Relaxed structures from a DFT study of a free-standing (11-20) film of 10 cation layers cut from wurtzite (P63mc) ZnO; with 2 H2O taken up on each face per 29 Å² cell

They can include metastable forms, forms that only their symmetry keeps from distorting, and reference structures, such as a clean host or a free molecule. Many lattices were held, and may come from another functional. Learned potentials proposed many of the starting structures, and made any amorphous part.

A film (8 H, 24 O and 20 Zn atoms), relaxed in r2SCAN+rVV10:
52
Lattice="5.2 0 0 0 5.5957 0 0 0 32.7" pbc="T T F"
H 0.262 0.3 6.993
H 3.363 5.47 7.505
O 4.812 0.33 7.701
O 2.396 5.228 7.72
H 2.117 0.487 8.165
H 4.785 4.334 8.43
Zn 5.18 1.738 8.996
O 1.918 1.917 9.058
Zn 2.476 3.731 9.068
O 4.53 3.653 9.111
O 4.493 0.942 10.682
Zn 2.517 0.992 10.665
O 1.899 4.7 10.693
Zn 5.134 4.691 10.755
O 1.883 1.885 12.311
Zn 5.109 1.87 12.301
O 4.476 3.734 12.319
Zn 2.498 3.753 12.31
Zn 2.498 0.948 13.921
O 4.474 0.942 13.92
O 1.871 4.677 13.929
Zn 5.096 4.673 13.939
O 1.87 1.871 15.543
Zn 5.095 1.869 15.541
Zn 2.493 3.736 15.54
O 4.468 3.734 15.544
Zn 2.494 0.937 17.158
O 4.469 0.934 17.154
O 1.867 4.668 17.156
Zn 5.093 4.665 17.16
O 1.871 1.864 18.778
Zn 5.095 1.858 18.775
Zn 2.494 3.728 18.762
O 4.468 3.724 18.769
Zn 2.499 0.935 20.399
O 4.474 0.919 20.383
Zn 5.091 4.649 20.389
O 1.869 4.665 20.38
Zn 2.523 3.706 21.943
Zn 5.101 1.81 22.032
O 1.879 1.859 22.017
O 4.487 3.698 22.002
O 4.503 0.884 23.638
O 1.917 4.742 23.588
Zn 5.064 4.666 23.628
Zn 2.566 1.061 23.704
H 2.171 4.06 24.268
H 4.701 2.314 24.53
O 2.196 2.469 24.997
O 4.98 3.169 24.974
H 0.747 2.925 25.189
H 2.844 2.499 25.707

A film (8 H, 24 O and 20 Zn atoms), relaxed in r2SCAN+rVV10:
52
Lattice="5.2 0 0 0 5.5957 0 0 0 32.6" pbc="T T F"
H 4.208 0.363 6.988
H 1.196 5.307 7.381
O 4.927 0.302 7.623
O 2.164 5.179 7.627
H 2.305 0.472 8.074
H 4.73 4.397 8.327
Zn 0.029 1.76 8.882
O 1.978 1.897 8.96
Zn 2.51 3.719 8.99
O 4.543 3.673 9
Zn 2.577 0.991 10.578
O 4.555 0.957 10.582
O 1.949 4.702 10.61
Zn 5.182 4.701 10.65
O 1.94 1.887 12.219
Zn 5.166 1.876 12.204
O 4.532 3.741 12.217
Zn 2.554 3.753 12.221
Zn 2.552 0.948 13.829
O 4.528 0.945 13.821
O 1.924 4.679 13.837
Zn 5.149 4.676 13.839
O 1.919 1.871 15.449
Zn 5.144 1.87 15.444
Zn 2.543 3.735 15.446
O 4.518 3.734 15.443
Zn 2.541 0.933 17.061
O 4.516 0.93 17.054
O 1.914 4.664 17.06
Zn 5.14 4.662 17.062
O 1.917 1.858 18.68
Zn 5.142 1.853 18.676
Zn 2.54 3.722 18.664
O 4.515 3.718 18.67
Zn 2.548 0.927 20.298
O 4.522 0.912 20.284
Zn 5.138 4.642 20.291
O 1.915 4.659 20.282
Zn 2.572 3.7 21.843
Zn 5.153 1.803 21.932
O 1.929 1.853 21.916
O 4.537 3.691 21.904
O 4.552 0.879 23.539
O 1.965 4.736 23.488
Zn 5.111 4.661 23.531
Zn 2.614 1.057 23.602
H 2.219 4.055 24.169
H 4.745 2.311 24.433
O 2.241 2.46 24.899
O 5.026 3.164 24.879
H 0.794 2.919 25.092
H 2.887 2.489 25.612

A film (8 H, 24 O and 20 Zn atoms), relaxed in r2SCAN+rVV10:
52
Lattice="5.2 0 0 0 5.5957 0 0 0 32.5" pbc="T T F"
H 4.257 0.349 6.979
H 1.242 5.291 7.374
O 4.973 0.287 7.617
O 2.211 5.161 7.617
H 2.352 0.454 8.066
H 4.774 4.38 8.321
Zn 0.071 1.743 8.878
O 2.021 1.881 8.954
Zn 2.552 3.702 8.983
O 4.586 3.657 8.995
O 4.598 0.943 10.579
Zn 2.619 0.975 10.573
Zn 0.024 4.685 10.645
O 1.992 4.686 10.604
Zn 0.014 1.863 12.2
O 1.988 1.873 12.216
Zn 2.601 3.741 12.217
O 4.579 3.728 12.215
Zn 2.602 0.937 13.827
O 4.579 0.935 13.82
O 1.975 4.667 13.834
Zn 5.199 4.666 13.835
O 1.973 1.862 15.447
Zn 5.197 1.862 15.442
Zn 2.595 3.727 15.446
O 4.571 3.727 15.442
Zn 2.596 0.93 17.064
O 4.571 0.928 17.055
O 1.969 4.661 17.06
Zn 5.194 4.659 17.058
O 1.971 1.859 18.681
Zn 5.196 1.855 18.675
Zn 2.594 3.723 18.668
O 4.569 3.721 18.669
Zn 2.597 0.931 20.303
O 4.572 0.92 20.284
Zn 5.189 4.649 20.287
O 1.966 4.66 20.285
Zn 5.195 1.82 21.927
O 1.976 1.851 21.922
Zn 2.602 3.705 21.86
O 4.571 3.705 21.898
O 4.596 0.915 23.546
O 1.962 4.734 23.507
Zn 5.128 4.689 23.518
Zn 2.646 1.052 23.625
H 2.15 4.011 24.181
H 4.928 2.34 24.433
O 2.351 2.51 24.886
O 4.789 3.229 24.883
H 3.82 3.101 25.129
H 1.633 2.45 25.521
